Relaxed structures: I4/mmm MoSi2(101) on Fd-3m La2Hf2O7(110)

12 cells of MoSi2(101) on 2 of La2Hf2O7(110), with [010] along [1-1-2]; the film is strained by +3.6% and −2.9% in the plane and −0.3% along its normal. The learned potential PET-MAD placed the film on the substrate, for up to three pairs of terminations. DFT then relaxed up to 6 Å on each side of the interface, with the rest of the substrate held and the rest of the film rigid, and the same atoms of each slab alone.

The interface (40 Hf, 40 La, 48 Mo, 140 O and 96 Si atoms), relaxed in r2SCAN+rVV10:
364
Lattice="7.5917 10.7363 0 -7.5917 10.7363 0 0 0 44.8" pbc="T T F"
O -1.687 8.106 6.582
O 1.687 8.109 6.578
O -1.687 18.842 6.582
O 1.687 18.846 6.578
La -3.802 9.571 6.787
La 3.79 9.571 6.787
Hf -0.002 9.229 6.921
Hf -0.002 19.966 6.921
O -6.116 10.749 7.138
O -1.474 10.747 7.137
O 1.476 10.749 7.138
O 6.118 10.747 7.137
O -3.795 11.459 8.416
O 3.797 11.459 8.416
La -1.923 6.697 8.548
La 1.924 6.697 8.549
La -1.923 17.433 8.548
La 1.924 17.433 8.549
O -3.799 8.301 8.605
O 3.793 8.301 8.605
O 0 2.124 8.669
O 0.001 5.505 8.686
O 0.002 8.545 8.733
Hf -5.787 11.939 8.739
Hf -1.804 11.936 8.739
Hf 1.805 11.939 8.739
Hf 5.788 11.936 8.739
O 0 12.86 8.669
O -3.795 15.921 8.658
O 3.796 15.921 8.658
O 0.001 16.241 8.686
O 0.002 19.281 8.733
O -5.336 13.437 10.104
O -2.256 13.439 10.101
O 2.256 13.437 10.104
O 5.335 13.439 10.101
O -6.011 10.7 10.241
O -1.582 10.699 10.243
O 1.581 10.7 10.241
O 6.009 10.699 10.243
La -0.002 4.045 10.404
Hf -3.797 14.834 10.43
La -0.002 14.781 10.404
Hf 3.795 14.834 10.43
La -3.796 9.255 10.645
Hf 0 9.324 10.631
La 3.795 9.255 10.645
Hf 0 20.06 10.631
O -2.237 5.362 10.929
O 2.236 5.364 10.926
O -1.578 8.072 10.914
O 1.579 8.074 10.917
O -2.237 16.099 10.929
O 2.236 16.1 10.926
O -1.578 18.808 10.914
O 1.579 18.81 10.917
O 0 2.684 12.45
O 0 5.849 12.45
Hf -1.898 6.71 12.45
Hf 1.898 6.71 12.45
O -3.796 7.572 12.45
O 3.796 7.572 12.45
O 0 10.256 12.45
O -3.796 10.736 12.45
O 3.796 10.736 12.45
La -5.694 12.078 12.45
La -1.898 12.078 12.45
La 1.898 12.078 12.45
La 5.694 12.078 12.45
O 0 13.42 12.45
O -3.796 13.901 12.45
O 3.796 13.901 12.45
O 0 16.585 12.45
Hf -1.898 17.446 12.45
Hf 1.898 17.446 12.45
O 0 20.992 12.45
O -2.238 5.368 14.008
O 2.238 5.368 14.008
O -1.558 8.052 14.008
O 1.558 8.052 14.008
O -2.238 16.104 14.008
O 2.238 16.104 14.008
O -1.558 18.789 14.008
O 1.558 18.788 14.008
La 0 4.026 14.348
La -3.796 9.394 14.348
Hf 0 9.394 14.348
La 3.796 9.394 14.348
Hf -3.796 14.762 14.348
La 0 14.762 14.348
Hf 3.796 14.762 14.348
Hf 0 20.131 14.348
O -6.034 10.736 14.688
O -1.558 10.736 14.688
O 1.558 10.736 14.688
O 6.034 10.736 14.688
O -5.354 13.42 14.688
O -2.238 13.42 14.688
O 2.238 13.42 14.688
O 5.354 13.42 14.688
O 0 2.203 16.246
O 0 5.368 16.246
La -1.898 6.71 16.246
La 1.898 6.71 16.246
O -3.796 8.052 16.246
O 3.796 8.052 16.246
O 0 8.533 16.246
O -3.796 11.217 16.246
O 3.796 11.217 16.246
Hf -5.694 12.078 16.246
Hf -1.898 12.078 16.246
Hf 1.898 12.078 16.246
Hf 5.694 12.078 16.246
O 0 12.94 16.246
O -3.796 15.624 16.246
O 3.796 15.624 16.246
O 0 16.104 16.246
La -1.898 17.446 16.246
La 1.898 17.446 16.246
O 0 19.269 16.246
O -6.034 10.736 17.804
O -1.558 10.736 17.804
O 1.558 10.736 17.804
O 6.034 10.736 17.804
O -5.354 13.42 17.804
O -2.238 13.42 17.804
O 2.238 13.42 17.804
O 5.354 13.42 17.804
La 0 4.026 18.144
La -3.796 9.394 18.144
Hf 0 9.394 18.144
La 3.796 9.394 18.144
Hf -3.796 14.762 18.144
La 0 14.762 18.144
Hf 3.796 14.762 18.144
Hf 0 20.131 18.144
O -2.238 5.368 18.484
O 2.238 5.368 18.484
O -1.558 8.052 18.484
O 1.558 8.052 18.484
O -2.238 16.104 18.484
O 2.238 16.104 18.484
O -1.558 18.789 18.484
O 1.558 18.788 18.484
O -0.004 5.862 20.023
Hf -1.889 6.686 20.032
Hf 1.879 6.675 20.033
O -3.793 7.557 20.044
O 3.796 7.558 20.035
O 3.789 10.743 20.027
La -5.669 12.116 20.012
La 1.922 12.148 20.007
La 5.674 12.142 20.015
O -0.002 16.582 20.009
Hf -1.874 17.412 20.02
Hf 1.882 17.409 20.034
O 0.019 2.706 20.055
O -0.012 10.193 20.081
O -3.799 10.696 20.092
La -1.924 12.122 20.071
O -0.007 13.442 20.075
O -3.778 13.928 20.06
O 3.805 13.918 20.05
O -0.023 21.012 20.053
O 1.51 18.875 21.437
O 2.271 16.08 21.52
O -2.231 5.4 21.622
O 2.26 5.373 21.573
O -1.578 8.04 21.624
O 1.553 8.032 21.618
O -2.186 16.121 21.612
O -1.558 18.783 21.576
La 3.797 9.217 21.798
La -3.905 9.136 21.882
Hf -0.018 9.31 21.944
Hf -0.014 20.075 21.904
Hf -3.763 14.833 22.043
La 0.004 4.053 22.058
La 0.078 14.844 22.065
Hf 3.8 14.852 22.05
O 1.613 10.718 22.241
O 5.935 10.733 22.219
O 2.209 13.474 22.248
O 5.394 13.467 22.248
O -5.995 10.738 22.255
O -1.582 10.721 22.287
O -2.223 13.447 22.308
O -5.358 13.482 22.286
Hf -1.804 12.013 23.736
Hf 5.765 12.041 23.671
Hf -5.766 12.062 23.681
Hf 1.797 12.064 23.655
O -0.008 2.173 23.812
O 0.009 5.494 23.797
O 3.898 8.197 23.848
O 0.002 12.945 23.829
O -3.759 15.868 23.808
La -1.873 17.369 23.842
O -0.058 19.27 23.848
La -1.937 6.633 23.902
La 1.973 6.629 23.899
O -0.034 8.443 23.901
O 3.831 15.759 23.887
O 0.104 16.251 23.87
O -3.896 8.066 23.97
O -3.796 11.685 24.116
O 3.777 11.835 24.102
La 2.021 17.09 24.703
O 6.009 10.592 25.086
O -6.115 10.7 25.133
O 1.494 10.683 25.114
O -1.442 10.637 25.18
La 3.724 9.833 25.524
La -3.928 9.739 25.645
Hf 0 20.172 25.603
Hf 0.076 9.402 25.678
O 1.901 8.102 25.939
O 1.587 18.901 26.173
O -1.787 8.255 26.394
O -1.411 18.762 26.511
Si 2.276 8.052 27.613
Si 1.934 14.496 27.735
Si -2.516 15.399 27.746
Si -1.201 2.874 27.798
Si 0.684 5.534 27.805
Si -3.8 6.319 27.8
Si -1.799 9.188 27.85
Si 0.076 11.839 27.847
Si -4.375 12.743 27.789
Si -0.669 17.966 27.797
Si -6.206 10.249 28.008
Si 4.552 11.099 27.977
Mo 1.783 18.512 28.513
Mo 4.932 8.661 28.624
Mo 1.164 3.276 28.708
Mo 3.038 5.94 28.691
Mo -1.356 6.863 28.653
Mo -3.863 10.466 28.743
Mo 6.896 11.344 28.738
Mo 2.457 12.238 28.726
Mo -1.994 13.123 28.71
Mo 4.338 14.892 28.682
Mo -0.115 15.777 28.655
Mo 0.503 9.559 28.759
Si -0.862 4.583 29.616
Si 1.024 7.257 29.635
Si -3.391 8.141 29.571
Si 2.914 9.906 29.55
Si 0.42 13.532 29.621
Si -4.018 14.415 29.607
Si 2.271 16.209 29.576
Si -2.167 17.093 29.584
Si -0.254 19.752 29.556
Si -1.461 10.874 29.68
Si -5.871 11.801 29.727
Si 4.859 12.671 29.708
Si -2.835 5.86 30.539
Si 3.476 7.651 30.531
Si 0.332 17.489 30.523
Si -0.302 2.291 30.593
Si 1.579 4.96 30.566
Si -0.959 8.524 30.588
Si -5.386 9.405 30.552
Si 5.377 10.318 30.563
Si 0.98 11.239 30.599
Si -3.446 12.141 30.599
Si 2.852 13.92 30.575
Si -1.581 14.811 30.553
Mo -2.311 3.568 31.609
Mo -0.424 6.236 31.598
Mo -4.847 7.132 31.558
Mo 1.488 8.918 31.609
Mo -2.95 9.808 31.603
Mo -7.375 10.707 31.605
Mo 3.387 11.611 31.609
Mo -1.041 12.516 31.616
Mo -5.47 13.41 31.617
Mo 0.848 15.198 31.581
Mo -3.583 16.085 31.592
Mo -1.68 18.766 31.557
Si 0.111 3.949 32.575
Si 2.008 6.627 32.564
Si -2.427 7.516 32.563
Si 3.903 9.306 32.552
Si -0.523 10.204 32.563
Si -4.952 11.095 32.568
Si 5.803 11.992 32.568
Si 1.379 12.899 32.567
Si -3.048 13.796 32.571
Si 3.27 15.58 32.562
Si -1.159 16.476 32.554
Si 0.738 19.145 32.553
Si 0.663 1.649 33.541
Si 2.561 4.332 33.541
Si -1.868 5.227 33.541
Si 4.459 7.017 33.541
Si 0.03 7.911 33.541
Si -4.398 8.806 33.541
Si 6.357 9.701 33.541
Si 1.928 10.595 33.541
Si -2.5 11.49 33.541
Si 3.826 13.279 33.541
Si -0.602 14.174 33.541
Si 1.296 16.858 33.541
Mo -1.335 2.928 34.506
Mo 0.563 5.612 34.506
Mo -3.866 6.507 34.506
Mo 2.461 8.296 34.506
Mo -1.968 9.191 34.506
Mo -6.396 10.085 34.506
Mo 4.359 10.98 34.506
Mo -0.07 11.875 34.506
Mo -4.498 12.769 34.506
Mo 1.828 14.559 34.506
Mo -2.6 15.454 34.506
Mo -0.703 18.138 34.506
Si 1.087 3.313 35.532
Si 2.985 5.997 35.532
Si -1.443 6.892 35.532
Si 4.883 8.681 35.532
Si 0.455 9.576 35.532
Si -3.974 10.471 35.532
Si 6.781 11.366 35.532
Si 2.353 12.26 35.532
Si -2.076 13.155 35.532
Si 4.25 14.944 35.532
Si -0.178 15.839 35.532
Si 1.72 18.523 35.532
Si -0.895 4.597 36.491
Si 1.003 7.281 36.491
Si -3.425 8.175 36.491
Si 2.901 9.965 36.491
Si -1.528 10.859 36.491
Si -5.956 11.754 36.491
Si 4.799 12.649 36.491
Si 0.371 13.543 36.491
Si -4.058 14.438 36.491
Si 2.268 16.227 36.491
Si -2.16 17.122 36.491
Si -0.262 19.806 36.491
Mo -0.395 2.315 37.405
Mo 1.503 5 37.405
Mo -2.926 5.894 37.405
Mo 3.401 7.684 37.405
Mo -1.028 8.578 37.405
Mo -5.456 9.473 37.405
Mo 5.298 10.368 37.405
Mo 0.87 11.262 37.405
Mo -3.558 12.157 37.405
Mo 2.768 13.946 37.405
Mo -1.66 14.841 37.405
Mo 0.237 17.525 37.405
Si -2.429 3.591 38.266
Si -0.531 6.275 38.266
Si -4.96 7.17 38.266
Si 1.367 8.959 38.266
Si -3.062 9.854 38.266
Si -7.49 10.748 38.266
Si 3.265 11.643 38.266
Si -1.164 12.538 38.266
Si -5.592 13.432 38.266
Si 0.734 15.222 38.266
Si -3.694 16.117 38.266
Si -1.796 18.801 38.266

The strained slab of I4/mmm MoSi2(101) alone (48 Mo and 96 Si atoms), relaxed in r2SCAN+rVV10:
144
Lattice="7.5917 10.7363 0 -7.5917 10.7363 0 0 0 24" pbc="T T F"
Si -1.195 2.879 6.775
Si 0.703 5.563 6.775
Si -3.726 6.457 6.774
Si 2.601 8.247 6.775
Si -1.828 9.141 6.774
Si -6.256 10.036 6.775
Si 4.499 10.931 6.775
Si 0.07 11.825 6.775
Si -4.358 12.72 6.775
Si 1.968 14.509 6.774
Si -2.46 15.404 6.774
Si -0.563 18.088 6.774
Mo 1.183 3.264 7.644
Mo 3.081 5.949 7.644
Mo -1.348 6.843 7.644
Mo 4.979 8.633 7.644
Mo 0.55 9.527 7.644
Mo -3.878 10.422 7.644
Mo 6.877 11.317 7.644
Mo 2.448 12.212 7.644
Mo -1.98 13.106 7.644
Mo 4.346 14.896 7.644
Mo -0.082 15.79 7.644
Mo 1.815 18.474 7.644
Si -0.845 4.568 8.562
Si 1.053 7.252 8.562
Si -3.376 8.147 8.562
Si 2.951 9.936 8.562
Si -1.478 10.831 8.562
Si -5.906 11.725 8.562
Si 4.849 12.62 8.562
Si 0.42 13.515 8.562
Si -4.008 14.409 8.562
Si 2.318 16.199 8.562
Si -2.11 17.093 8.562
Si -0.212 19.777 8.562
Si -0.3 2.266 9.507
Si 1.598 4.95 9.507
Si -2.831 5.844 9.507
Si 3.496 7.634 9.507
Si -0.933 8.529 9.507
Si -5.361 9.423 9.507
Si 5.394 10.318 9.507
Si 0.965 11.213 9.507
Si -3.463 12.107 9.507
Si 2.863 13.897 9.507
Si -1.565 14.791 9.507
Si 0.332 17.475 9.507
Mo -2.299 3.544 10.54
Mo -0.401 6.228 10.54
Mo -4.83 7.123 10.54
Mo 1.497 8.912 10.54
Mo -2.932 9.807 10.54
Mo -7.36 10.702 10.54
Mo 3.395 11.596 10.54
Mo -1.034 12.491 10.54
Mo -5.462 13.386 10.54
Mo 0.864 15.175 10.54
Mo -3.564 16.07 10.54
Mo -1.666 18.754 10.54
Si 0.12 3.93 11.509
Si 2.018 6.614 11.509
Si -2.41 7.508 11.509
Si 3.916 9.298 11.509
Si -0.512 10.193 11.509
Si -4.941 11.087 11.509
Si 5.814 11.982 11.509
Si 1.386 12.877 11.509
Si -3.043 13.771 11.509
Si 3.283 15.561 11.509
Si -1.145 16.455 11.509
Si 0.753 19.139 11.509
Si 0.679 1.634 12.485
Si 2.577 4.318 12.485
Si -1.852 5.213 12.485
Si 4.475 7.002 12.485
Si 0.046 7.897 12.485
Si -4.382 8.792 12.485
Si 6.373 9.686 12.485
Si 1.944 10.581 12.485
Si -2.484 11.476 12.485
Si 3.842 13.265 12.485
Si -0.587 14.16 12.485
Si 1.311 16.844 12.485
Mo -1.319 2.914 13.45
Mo 0.579 5.598 13.45
Mo -3.85 6.492 13.45
Mo 2.477 8.282 13.45
Mo -1.952 9.176 13.45
Mo -6.38 10.071 13.45
Mo 4.375 10.966 13.45
Mo -0.054 11.86 13.45
Mo -4.482 12.755 13.45
Mo 1.844 14.544 13.45
Mo -2.584 15.439 13.45
Mo -0.687 18.123 13.45
Si 1.103 3.299 14.476
Si 3.001 5.983 14.476
Si -1.427 6.878 14.476
Si 4.899 8.667 14.476
Si 0.471 9.562 14.476
Si -3.958 10.457 14.476
Si 6.797 11.351 14.476
Si 2.369 12.246 14.476
Si -2.06 13.141 14.476
Si 4.266 14.93 14.476
Si -0.162 15.825 14.476
Si 1.736 18.509 14.476
Si -0.879 4.582 15.435
Si 1.019 7.266 15.435
Si -3.409 8.161 15.435
Si 2.917 9.95 15.435
Si -1.512 10.845 15.435
Si -5.94 11.74 15.435
Si 4.815 12.634 15.435
Si 0.386 13.529 15.435
Si -4.042 14.424 15.435
Si 2.284 16.213 15.435
Si -2.144 17.108 15.435
Si -0.246 19.792 15.435
Mo -0.379 2.301 16.349
Mo 1.519 4.985 16.349
Mo -2.91 5.88 16.349
Mo 3.417 7.669 16.349
Mo -1.012 8.564 16.349
Mo -5.44 9.459 16.349
Mo 5.314 10.353 16.349
Mo 0.886 11.248 16.349
Mo -3.542 12.143 16.349
Mo 2.784 13.932 16.349
Mo -1.645 14.827 16.349
Mo 0.253 17.511 16.349
Si -2.413 3.576 17.21
Si -0.515 6.261 17.21
Si -4.944 7.155 17.21
Si 1.383 8.945 17.21
Si -3.046 9.839 17.21
Si -7.474 10.734 17.21
Si 3.281 11.629 17.21
Si -1.148 12.523 17.21
Si -5.576 13.418 17.21
Si 0.75 15.207 17.21
Si -3.678 16.102 17.21
Si -1.78 18.786 17.21
